Relaxed structures: amorphous SiO2/HfO2 with an oxide layer of 75% Sn and 25% Tl

Each slab has the added oxide between SiO2 below and HfO2 above. Learned potentials melted, quenched and relaxed it. DFT then relaxed only its middle, for up to 12 steps.

A slab (Hf24O109Si24Sn6Tl2), relaxed in r2SCAN:
165
Lattice="10.5 0 0 0 10.5 0 0 0 29" pbc="T T F"
O 4.412 6.795 5.176
O 7.144 5.593 5.277
O 6.762 8.245 5.315
O 9.366 8.758 5.324
O 7.743 0.365 5.509
O 1.712 7.989 5.506
O 1.966 5.513 5.711
Si 6.051 6.814 5.69
O 9.973 4.476 5.758
Si 2.872 6.86 5.896
Si 7.913 9.271 5.904
O 7.751 3.126 6.054
Si 8.308 4.665 6.08
Si 0.274 8.526 6.143
O 5.55 1.588 6.185
Si 7.18 1.645 6.384
Si 0.908 4.649 6.617
O 0.64 10.018 6.635
O 3.124 0.401 6.736
O 1.903 3.441 7.14
Si 4.538 0.977 7.303
O 5.881 6.712 7.302
O 10.245 7.582 7.343
O 8.402 5.485 7.477
O 3.268 7.054 7.474
Si 1.796 0.036 7.606
O 7.734 9.245 7.553
O 4.245 4.676 7.678
O 7.498 1.3 7.962
O 0.429 5.288 8.05
Si 4.544 6.226 8.06
Si 9.655 6.299 8.128
Si 3.195 3.532 8.152
O 5.365 10.351 8.153
O 4.045 2.17 8.261
O 1.057 1.199 8.5
Si 6.973 10.341 8.511
O 2.264 9.379 8.651
O 2.819 4.011 9.628
O 4.527 6.412 9.669
O 9.532 6.553 9.718
Si 0.858 1.196 10.144
O 7.055 10.162 10.064
Si 2.184 9.06 10.21
O 1.189 7.839 10.504
O 9.892 0.85 10.705
O 1.78 0.01 10.839
O 3.647 8.697 10.761
O 1.201 2.569 10.924
Si 0.214 6.594 10.859
Si 2.054 3.955 11.038
Si 4.564 7.377 10.975
O 6.09 7.847 11.04
O 1.021 5.216 11.067
Si 6.826 9.242 11.376
O 8.342 8.86 11.697
Sn 7.468 3.422 11.831
O 3.01 3.901 12.305
O 4.044 6.7 12.349
O 10.001 6.886 12.273
O 6.019 10.032 12.496
Sn 9.878 0.753 12.702
O 8.09 1.529 12.694
O 5.676 2.671 12.829
Si 9.226 8.186 12.858
O 10.294 9.394 13.181
Tl 3.093 10.343 13.306
O 8.13 4.186 13.595
Sn 4.34 3.851 13.773
Hf 6.46 0.923 13.877
Si 3.613 7.043 13.926
O 0.433 1.686 14.12
O 8.294 7.747 14.082
O 2.275 7.931 14.129
O 3.413 5.563 14.61
Tl 0.144 5.287 14.669
O 4.807 7.82 14.676
O 4.754 0.834 14.823
O 5.852 4.701 14.836
Si 7.329 4.021 14.983
O 7.73 10.411 15.141
O 7.002 2.421 15.335
O 3.583 3.15 15.434
Si 0.291 1.315 15.733
O 0.22 10.205 15.701
O 10.45 7.597 15.809
Hf 8.724 8.583 15.841
Sn 1.576 8.612 16.103
O 8.308 4.553 16.153
O 9.448 1.989 16.314
O 3.252 9.755 16.291
Hf 3.812 1.365 16.542
O 1.617 1.703 16.632
Hf 4.672 8.12 16.636
Hf 7.638 1.108 16.847
Hf 3.674 4.932 16.761
O 2.752 7.086 16.94
O 6.378 9.101 17.035
O 5.32 6.242 17.242
O 8.224 7.362 17.251
O 5.631 1.026 17.466
O 1.871 4.456 17.455
O 9.123 10.082 17.482
O 4.169 3.201 17.82
Hf 8.888 3.942 17.955
O 1.139 9.346 18.089
O 7.354 2.696 18.219
O 10.186 5.734 18.282
Si 8.882 6.703 18.549
O 10.258 2.681 18.615
Hf 1.682 2.637 18.662
O 4.291 8.854 18.683
O 3.286 1.087 18.777
O 8.125 10.446 18.801
O 7.822 5.506 18.923
O 3.682 5.624 18.965
Sn 6.2 9.462 19.01
Hf 1.738 5.931 19.058
Hf 5.453 2.359 19.171
Sn 5.651 5.95 19.282
Hf 2.618 9.639 19.435
Hf 10.064 9.692 19.357
O 9.308 7.896 19.532
O 1.081 0.523 19.941
O 5.957 4.131 19.942
O 6.456 7.689 19.877
O 1.675 7.791 19.944
O 6.148 0.635 20
O 1.544 4.167 19.96
O 5.047 2.46 21.591
O 10.301 2.459 21.567
O 5.046 5.96 21.59
O 10.299 5.958 21.567
O 5.046 9.459 21.59
O 10.299 9.458 21.567
O 2.329 2.452 21.776
O 7.574 2.462 21.774
O 2.328 5.954 21.773
O 7.573 5.959 21.775
O 2.328 9.455 21.776
O 7.571 9.46 21.777
Hf 1.214 0.704 22.055
Hf 6.458 0.71 22.072
Hf 1.214 4.203 22.052
Hf 6.458 4.209 22.073
Hf 1.213 7.705 22.052
Hf 6.458 7.708 22.072
Hf 3.794 2.453 23.174
Hf 9.051 2.458 23.154
Hf 3.793 5.953 23.172
Hf 9.051 5.957 23.154
Hf 3.794 9.453 23.174
Hf 9.05 9.458 23.154
O 5.089 0.707 23.546
O 10.341 0.708 23.522
O 5.089 4.207 23.548
O 10.344 4.205 23.523
O 5.089 7.705 23.547
O 10.343 7.709 23.521
O 2.646 0.703 23.595
O 7.903 0.711 23.589
O 2.646 4.204 23.59
O 7.904 4.21 23.59
O 2.646 7.703 23.59
O 7.904 7.708 23.589

A slab (Hf24O109Si24Sn6Tl2), relaxed in r2SCAN:
165
Lattice="10.5 0 0 0 10.5 0 0 0 29" pbc="T T F"
O 4.008 6.889 5.123
O 1.86 5.415 5.249
O 0.987 2.714 5.261
O 1.375 8.033 5.306
O 0.278 0.039 5.453
O 5.607 4.732 5.493
O 6.736 7.254 5.507
Si 2.464 6.873 5.719
O 9.162 8.438 5.661
O 5.872 1.86 5.844
Si 5.41 6.345 5.817
Si 0.933 4.253 5.882
O 9.908 4.815 5.988
Si 0.179 8.973 5.96
Si 1.073 1.298 6.112
O 6.916 9.828 6.106
O 2.594 0.757 6.333
Si 6.163 3.413 6.31
O 7.766 3.491 6.329
Si 7.649 8.38 6.298
Si 6.219 0.589 6.841
Si 8.824 4.387 7.128
O 2.664 7.051 7.339
O 1.383 4.031 7.412
O 5.21 6.527 7.415
O 4.829 0.07 7.537
O 0.527 1.597 7.642
O 0.377 8.959 7.558
Si 3.307 0.58 7.788
O 5.564 3.476 7.811
O 8.032 5.595 7.808
O 7.77 8.082 7.909
O 7.292 1.156 7.953
Si 3.836 6.4 8.266
O 3.392 2.081 8.411
Si 0.557 3.048 8.39
O 9.531 3.603 8.368
O 3.46 4.846 8.389
Si 4.21 3.451 8.675
O 2.446 10.055 8.751
Si 7.87 6.81 8.861
Si 0.78 9.562 8.975
O 9.939 0.036 9.229
Si 8.356 0.62 9.176
O 9.282 6.901 9.576
O 4.092 7.133 9.685
O 7.524 9.914 9.849
O 1.167 3.142 9.867
O 6.684 6.773 9.972
O 8.494 1.854 10.222
O 4.737 3.478 10.218
O 0.746 8.462 10.211
O 1.024 5.82 10.311
Si 10.474 7.037 10.621
Si 5.343 7.374 10.716
Si 1.231 4.356 10.977
O 5.49 8.968 11.068
Si 6.786 9.91 11.283
O 2.711 4.342 11.607
O 6.56 0.992 11.7
Si 4.042 3.439 11.662
Si 7.935 1.938 11.753
Tl 1.085 0.741 11.951
O 0.167 3.986 12.113
O 5.052 6.655 12.116
O 9.804 6.715 12.08
O 3.783 1.924 12.169
O 7.832 3.484 12.158
O 7.789 9.259 12.38
O 8.902 1.118 12.795
Sn 9.048 4.96 12.772
O 4.901 3.944 12.99
O 10.393 9.539 13.28
Si 8.894 10.042 13.336
O 7.306 5.548 13.842
Sn 5.106 5.795 13.86
Hf 4.331 2.081 14.091
O 6.091 1.235 14.622
O 2.462 3.172 14.598
O 9.865 4.934 14.62
O 3.211 5.896 14.56
Tl 1.813 8.643 14.729
O 3.144 0.682 14.818
O 8.217 9.872 14.812
Sn 1.469 4.9 15.116
O 7.911 3.136 15.533
O 5.892 6.85 15.537
Si 6.596 2.252 15.75
O 5.253 3.311 15.691
Hf 7.874 5.117 15.751
Hf 7.456 8.497 15.932
Sn 1.932 1.737 15.978
O 1.042 6.46 16.248
O 8.693 6.992 16.214
O 0.687 0.258 16.315
O 0.863 3.401 16.541
O 6.492 1.842 17.335
O 6.454 5.051 17.38
O 3.378 2.061 17.456
O 6.219 8.58 17.481
O 8.588 9.19 17.514
O 8.989 4.928 17.611
Hf 5.006 6.919 17.598
O 3.538 8.242 17.576
O 3.832 5.111 17.723
Sn 10.18 6.76 17.702
Hf 5.045 3.436 17.822
O 9.31 1.667 17.997
Sn 10.204 10.295 18.007
Hf 10.291 3.451 18.272
O 0.645 8.402 18.325
O 0.736 5.409 18.771
O 1.396 0.156 19.009
Hf 7.598 1.613 19.22
Hf 7.55 5.18 19.222
Hf 2.547 8.745 19.168
Hf 7.412 8.78 19.234
Hf 2.76 1.54 19.333
O 6.446 3.386 19.344
Hf 2.563 4.99 19.321
O 6.248 6.828 19.288
O 1.388 3.075 19.362
O 8.881 6.909 19.44
O 6.521 0 19.454
O 3.889 3.353 19.706
O 3.364 6.852 19.743
O 9.036 10.278 19.748
O 8.925 3.489 19.796
O 3.748 10.305 19.769
O 2.551 1.612 21.397
O 7.801 1.615 21.386
O 2.551 5.111 21.397
O 7.805 5.117 21.383
O 2.547 8.619 21.398
O 7.801 8.626 21.383
O 5.079 1.613 21.591
O 10.333 1.616 21.588
O 5.079 5.116 21.583
O 10.333 5.113 21.585
O 5.077 8.616 21.584
O 10.33 8.618 21.59
Hf 3.965 3.364 21.877
Hf 9.218 3.364 21.868
Hf 3.964 6.865 21.878
Hf 9.22 6.865 21.866
Hf 3.962 10.365 21.88
Hf 9.216 10.368 21.87
Hf 1.302 1.613 22.983
Hf 6.556 1.614 22.973
Hf 1.301 5.111 22.981
Hf 6.555 5.116 22.968
Hf 1.3 8.615 22.984
Hf 6.554 8.616 22.969
O 7.849 3.367 23.339
O 7.852 6.868 23.336
O 7.85 10.368 23.346
O 0.154 3.365 23.404
O 2.599 3.36 23.353
O 5.41 3.369 23.399
O 0.157 6.862 23.399
O 2.599 6.863 23.353
O 5.41 6.867 23.397
O 0.155 10.366 23.404
O 2.598 10.364 23.358
O 5.408 10.363 23.402

A slab (Hf24O109Si24Sn6Tl2), relaxed in r2SCAN:
165
Lattice="10.5 0 0 0 10.5 0 0 0 29" pbc="T T F"
O 7.545 0.778 5.041
O 10.329 0.141 5.157
O 1.851 8.677 5.269
O 4.796 1.503 5.385
O 2.276 0.732 5.535
O 2.401 5.958 5.486
O 6.737 3.185 5.553
Si 8.825 0.057 5.769
Si 6.364 1.635 5.798
O 4.416 7.71 5.77
O 8.548 8.969 5.764
Si 2.773 7.508 5.922
Si 1.202 10.078 5.862
O 2.776 3.269 6.045
O 6.147 5.694 5.965
Si 3.366 1.736 6.152
O 0.393 4.509 6.501
Si 2.027 4.667 6.454
Si 6.69 4.343 6.665
O 9.346 6.672 6.705
Si 5.548 6.995 6.726
Si 8.456 7.984 7.03
O 8.212 4.478 7.208
O 6.854 7.806 7.238
O 8.913 0.657 7.301
Si 9.656 5.201 7.316
O 6.475 1.238 7.38
O 2.497 7.604 7.522
O 0.888 9.844 7.453
O 3.584 1.217 7.667
O 5.593 3.934 7.807
O 2.55 5.073 7.943
O 4.798 6.534 8.086
O 9.142 8.653 8.334
Si 7.773 1.135 8.363
Si 3.217 6.475 8.432
Si 0.05 9.358 8.755
O 10.115 5.268 8.864
Si 4.125 0.861 9.134
O 4.889 9.926 9.225
O 7.481 10.35 9.278
O 8.103 2.357 9.354
Si 5.274 3.626 9.373
O 5.17 2.021 9.596
O 10.286 0.118 9.741
O 0.832 8.258 9.66
O 3.869 4.171 9.946
O 3.12 6.786 10.007
Si 6.262 9.716 10.078
O 2.889 0.802 10.18
O 6.519 4.216 10.227
Si 10.305 4.978 10.432
O 1.241 4.251 10.615
Si 7.75 3.263 10.686
O 6.538 8.335 10.815
O 9.101 4.071 11.025
Si 2.765 4.124 11.142
O 10.265 6.385 11.23
Si 0.518 7.812 11.193
Si 10.198 0.057 11.362
O 6.125 0.167 11.435
Si 3.22 6.897 11.632
Si 2.531 1.171 11.717
O 8.841 0.701 11.869
O 0.953 0.896 11.943
O 10.159 9.008 11.853
O 7.169 2.491 12.009
O 2.904 2.735 11.954
O 1.875 7.705 12.06
O 3.115 5.343 12.154
Si 7.315 0.902 12.349
O 4.425 7.644 12.327
O 3.417 0.305 12.762
Hf 6.05 8.712 12.777
O 7.004 0.017 13.65
O 7.153 7.381 13.635
Sn 3.005 10.128 14.546
O 4.818 9.086 14.586
O 1.014 10.293 14.648
O 8.934 2.366 14.763
O 1.597 2.687 14.763
Tl 3.74 3.391 14.791
Hf 7.94 6.817 15.299
O 9.498 7.957 15.28
Sn 0.2 1.581 15.386
O 2.457 8.389 15.538
O 7.107 4.925 15.667
Sn 4.371 7.823 16.067
Sn 0.48 8.877 16.13
O 3.427 0.678 16.166
Sn 8.662 3.636 16.198
Tl 6.818 0.193 16.274
O 9.563 5.411 16.323
O 9.758 0.082 16.371
O 6.321 7.275 16.441
O 3.937 5.989 16.582
O 10.119 2.504 17.331
Hf 6.239 5.372 17.586
O 0.658 7.465 17.625
O 4.279 8.927 17.745
O 7.562 3.768 17.855
O 4.65 4.01 17.989
O 8.496 9.144 17.985
O 1.211 9.916 17.998
Hf 3.228 0.261 18.086
O 1.258 4.75 18.179
Sn 10.007 5.832 18.239
Hf 9.556 0.366 18.399
Hf 3.147 5.466 18.392
O 7.919 6.356 18.451
O 7.809 1.203 18.719
O 2.483 1.98 18.836
O 4.87 1.034 18.92
O 5.119 6.401 18.983
Hf 0.997 3.103 19.475
O 2.696 7.051 19.505
Hf 1.114 8.383 19.489
Hf 4.55 2.817 19.589
Hf 8.176 2.891 19.599
Hf 8.212 8.099 19.55
Hf 4.57 8.187 19.624
O 9.733 4.323 19.819
O 10.055 7.026 19.847
O 10.067 1.771 19.855
O 6.387 8.963 20.032
O 2.922 9.554 20.009
O 6.342 3.762 20.095
O 2.932 4.17 20.077
O 9.877 9.534 20.063
O 1.117 2.996 21.715
O 4.619 2.996 21.713
O 8.121 2.998 21.711
O 1.111 8.247 21.708
O 4.62 8.246 21.708
O 8.13 8.248 21.708
O 1.118 0.275 21.902
O 4.619 0.271 21.904
O 8.121 0.274 21.899
O 1.116 5.522 21.904
O 4.617 5.521 21.905
O 8.118 5.524 21.9
Hf 2.865 4.407 22.198
Hf 6.368 4.408 22.195
Hf 9.866 4.405 22.195
Hf 2.866 9.66 22.191
Hf 6.371 9.659 22.189
Hf 9.869 9.655 22.193
Hf 1.118 1.741 23.297
Hf 4.619 1.743 23.294
Hf 8.121 1.741 23.293
Hf 1.115 6.995 23.292
Hf 4.618 6.993 23.291
Hf 8.12 6.993 23.291
O 2.868 0.595 23.718
O 6.37 0.594 23.718
O 9.868 0.59 23.72
O 2.868 3.036 23.67
O 6.37 3.035 23.666
O 9.864 3.033 23.669
O 2.866 5.847 23.72
O 6.368 5.846 23.718
O 9.865 5.842 23.72
O 2.864 8.287 23.659
O 6.371 8.286 23.659
O 9.869 8.285 23.671

A slab (Hf24O109Si24Sn6Tl2), relaxed in r2SCAN:
165
Lattice="10.5 0 0 0 10.5 0 0 0 29" pbc="T T F"
O 3.939 5.173 5.184
O 6.318 6.711 5.161
O 8.316 8.392 5.34
O 1.421 1.264 5.415
O 9.181 1.003 5.481
O 1.202 4.577 5.48
O 3.978 0.631 5.616
O 5.67 9.144 5.648
O 0.269 9.429 5.616
O 8.992 4.563 5.678
O 10.44 6.802 5.687
O 6.534 1.057 5.84
Si 5.37 5.598 5.853
Si 6.825 8.054 5.922
Si 0.126 0.5 5.999
O 6.305 4.277 6.009
Si 9.786 8.22 6.046
Si 2.709 4.539 6.072
Si 10.389 5.257 6.16
Si 5.329 0.082 6.29
Si 2.78 1.459 6.284
O 3.137 3.019 6.369
Si 7.97 1.132 6.563
Si 7.769 4.099 6.668
O 8.038 2.604 7.198
O 4.993 6.322 7.254
O 2.613 5.385 7.456
O 0.086 0.824 7.611
O 7.034 8.044 7.551
O 9.595 8.329 7.661
O 8.042 10.459 7.675
O 2.591 0.856 7.785
O 10.423 5.112 7.795
O 5.168 0.045 7.913
O 7.86 4.992 8.017
Si 8.206 8.943 8.24
Si 3.793 6.082 8.297
Si 1.27 0.757 8.712
Si 9.235 4.966 8.887
O 4.489 4.928 9.244
O 3.23 7.279 9.18
Si 5.144 10.285 9.524
O 9.113 6.37 9.719
O 0.859 10.034 9.683
O 1.503 2.03 9.779
O 8.04 8.854 9.818
O 9.426 3.845 10.038
O 5.187 8.698 9.983
O 3.869 0.415 10.245
O 6.522 0.454 10.174
Si 3.984 7.746 10.563
Si 4.315 4.817 10.837
Si 7.653 10.036 10.862
O 2.844 4.151 11.04
Si 0.064 9.859 11.115
O 9.119 0.176 11.167
Si 2.013 2.741 11.177
Si 9.521 6.898 11.18
O 10.32 8.266 11.232
O 4.445 6.368 11.35
Si 9.96 4.158 11.547
O 2.991 8.501 11.535
O 5.492 3.916 11.557
O 10.456 5.684 11.753
O 0.602 3.127 11.934
Sn 2.973 10.429 11.983
O 2.881 1.895 12.222
O 8.214 6.993 12.175
O 6.976 9.361 12.189
O 0.999 10.384 12.29
O 8.73 3.97 12.65
Sn 6.688 3.777 13.056
Si 7.664 8.211 13.111
O 8.911 8.981 13.787
O 3.521 10.003 13.826
O 7.462 2.263 14.059
O 6.713 7.649 14.287
O 6.155 5.044 14.412
Sn 9.341 3.036 14.508
Tl 2.428 5.771 14.676
O 0.573 4.053 14.755
Tl 6.146 0.205 15.07
O 10.463 1.518 15.104
O 0.448 9.075 15.313
Si 9.352 9.089 15.344
Hf 2.299 9.653 15.297
Sn 7.406 6.166 15.488
O 8.52 4.427 15.821
Sn 1.386 2.626 15.967
O 8.607 10.4 15.98
O 8.805 7.655 16.051
O 2.594 0.904 16.251
O 3.048 8.168 16.26
O 2.945 3.733 16.371
O 7.289 6.035 17.505
O 0.086 3.014 17.586
O 5.054 2.317 17.863
O 7.976 2.255 17.889
Hf 8.77 4.186 17.929
O 2.176 5.929 17.894
O 7.387 9.227 17.936
O 4.772 9.422 17.895
Sn 8.61 0.358 17.994
O 4.63 5.941 17.957
O 9.866 5.923 18.002
O 9.945 9.267 17.984
Hf 3.742 0.726 18.07
Hf 8.639 7.604 18.24
Hf 3.365 7.685 18.185
Hf 3.371 4.243 18.265
O 2.31 9.817 18.516
O 2.489 2.164 18.689
O 7.243 4.217 19.325
Hf 6.264 2.369 19.417
Hf 0.807 5.927 19.423
Hf 6.003 5.869 19.406
Hf 0.742 2.594 19.489
Hf 0.727 9.303 19.512
Hf 6.046 9.329 19.457
O 7.277 0.571 19.625
O 10.2 0.74 19.717
O 7.206 7.491 19.693
O 1.915 7.637 19.659
O 1.945 4.276 19.762
O 4.717 0.646 19.919
O 4.751 4.129 19.899
O 9.872 4.117 19.867
O 9.907 7.639 19.936
O 4.669 7.677 19.9
O 0.598 2.4 21.573
O 5.848 2.401 21.575
O 0.598 5.91 21.571
O 5.848 5.906 21.575
O 0.6 9.408 21.572
O 5.849 9.407 21.575
O 3.321 2.41 21.769
O 8.57 2.411 21.769
O 3.321 5.91 21.77
O 8.569 5.91 21.767
O 3.321 9.409 21.768
O 8.572 9.409 21.768
Hf 4.436 0.66 22.058
Hf 9.687 0.66 22.056
Hf 4.435 4.16 22.061
Hf 9.684 4.162 22.058
Hf 4.436 7.661 22.058
Hf 9.686 7.66 22.056
Hf 1.85 2.407 23.157
Hf 7.101 2.407 23.159
Hf 1.849 5.909 23.157
Hf 7.101 5.909 23.159
Hf 1.85 9.408 23.157
Hf 7.102 9.408 23.159
O 0.557 0.659 23.529
O 5.808 0.66 23.531
O 0.558 4.161 23.527
O 5.808 4.159 23.533
O 0.557 7.661 23.529
O 5.808 7.663 23.531
O 2.998 0.659 23.582
O 8.249 0.659 23.581
O 2.998 4.159 23.585
O 8.249 4.161 23.585
O 2.998 7.659 23.583
O 8.249 7.657 23.583

A slab (Hf24O109Si24Sn6Tl2), relaxed in r2SCAN:
165
Lattice="10.5 0 0 0 10.5 0 0 0 29" pbc="T T F"
O 1.486 5.811 5.015
O 1.448 0.438 5.308
O 2.027 2.975 5.271
O 0.643 8.482 5.371
O 9.312 0.175 5.689
O 3.98 1.221 5.686
Si 1.259 4.335 5.728
O 10.128 4.132 5.768
O 6.756 0.891 5.851
Si 1.515 7.2 5.924
O 5.111 9.277 5.932
Si 0.287 9.986 5.931
Si 2.407 1.551 6.004
O 3.102 7.544 6.138
Si 5.26 0.381 6.257
Si 8.188 0.898 6.664
Si 4.492 8.036 6.816
O 7.865 5.227 6.944
O 8.543 2.497 6.99
Si 9.067 4.085 7.023
O 5.612 6.841 7.011
O 1.867 4.511 7.231
O 0.76 6.857 7.33
O 2.063 1.444 7.635
O 0.387 9.993 7.554
Si 6.961 6.324 7.81
O 5.217 0.581 7.857
O 8.077 10.421 8.009
Si 0.943 5.465 8.151
O 7.754 7.709 8.243
O 10.018 4.666 8.274
O 4.125 8.691 8.272
Si 0.948 0.635 8.555
Si 7.714 9.179 8.989
Si 4.861 9.972 8.965
O 6.894 5.516 9.208
O 0.083 1.812 9.267
O 6.215 9.376 9.577
O 1.453 5.66 9.684
O 1.385 10.142 9.777
Tl 4.088 6.457 9.957
O 4.011 0.195 10.09
O 8.629 9.275 10.3
Si 7.636 5.897 10.6
O 8.984 6.798 10.614
Si 0.553 2.264 10.771
O 2.158 2.002 10.876
O 2.487 7.874 10.884
O 0.432 3.821 11.11
Si 1.579 9.123 11.085
Si 3.201 0.849 11.304
O 8.061 4.534 11.348
Si 1.32 5.172 11.256
O 6.438 6.645 11.392
Si 9.136 8.223 11.446
O 0.131 8.749 11.747
O 10.142 1.429 11.814
O 2.848 4.945 11.851
O 2.363 10.21 12.113
O 4.303 1.51 12.261
O 0.539 6.001 12.419
O 6.165 3.336 12.523
Si 7.591 4.016 12.786
O 8.277 8.076 12.835
O 8.046 0.438 13.171
Si 9.255 1.507 13.159
Si 5.046 2.486 13.308
Sn 6.595 7.005 13.311
O 8.646 2.991 13.378
Si 3.542 5.117 13.368
O 4.767 6.145 13.458
O 3.99 3.607 13.851
O 7.531 5.219 13.949
Si 0.765 5.99 14.043
O 2.319 5.619 14.295
O 10.287 1.383 14.405
O 5.665 1.529 14.442
O 5.922 8.542 14.397
Tl 2.397 1.096 14.451
Sn 6.827 10.401 14.633
O 0.306 7.381 14.72
O 10.435 4.786 14.772
Sn 8.826 4.907 15.833
O 3.175 9.7 15.881
O 8.48 10.091 15.872
O 8.319 6.796 16.178
Hf 9.953 8.326 16.217
Sn 9.862 1.249 16.307
Hf 4.592 8.399 16.252
O 8.504 2.984 16.394
O 0.525 10.069 16.379
O 5.935 10.112 16.402
O 3.628 6.736 16.476
O 0.982 1.756 17.535
O 0.816 7.782 17.583
Hf 2.245 10.23 17.602
O 6.144 8.069 17.789
O 9.118 5.055 17.933
Hf 7.295 10.072 17.893
O 6.435 1.481 18.034
O 1.274 4.784 17.976
O 6.604 4.817 17.983
O 8.94 1.028 18.075
O 3.455 1.347 18.082
O 3.741 4.622 18.113
Hf 2.513 6.453 18.119
O 8.813 8.476 18.08
O 3.508 8.625 18.145
Sn 2.399 3.107 18.438
Sn 7.595 3.066 18.373
Hf 7.618 6.616 18.364
O 0.987 10.047 19.262
Hf 10.412 4.89 19.548
Hf 10.302 1.224 19.623
Hf 4.981 1.297 19.59
Hf 5.117 4.818 19.583
Hf 10.308 8.326 19.565
Hf 4.932 8.368 19.62
O 6.215 9.997 19.576
O 0.939 3.009 19.849
O 0.978 6.616 19.789
O 6.205 6.593 19.824
O 6.17 3.098 19.887
O 8.944 3.068 19.881
O 3.679 6.579 19.883
O 8.925 6.605 19.978
O 3.688 3.011 20.077
O 3.791 10.118 20.139
O 9.091 10.068 20.136
O 4.854 1.322 21.701
O 10.101 1.331 21.689
O 4.858 4.824 21.699
O 10.103 4.829 21.693
O 4.858 8.317 21.704
O 10.105 8.326 21.694
O 2.327 1.317 21.885
O 7.574 1.332 21.893
O 2.328 4.816 21.887
O 7.576 4.834 21.898
O 2.332 8.316 21.892
O 7.576 8.329 21.896
Hf 3.444 3.069 22.178
Hf 8.689 3.081 22.178
Hf 3.446 6.565 22.182
Hf 8.691 6.58 22.182
Hf 3.444 10.068 22.183
Hf 8.689 10.081 22.176
Hf 0.854 1.319 23.273
Hf 6.105 1.327 23.287
Hf 0.855 4.817 23.276
Hf 6.105 4.827 23.288
Hf 0.856 8.318 23.277
Hf 6.107 8.324 23.291
O 10.062 3.077 23.649
O 10.058 10.081 23.647
O 2.003 3.066 23.7
O 4.811 3.076 23.655
O 7.254 3.078 23.709
O 2 6.564 23.701
O 4.808 6.569 23.664
O 7.253 6.58 23.714
O 10.059 6.575 23.655
O 1.999 10.067 23.7
O 4.808 10.074 23.662
O 7.251 10.078 23.706
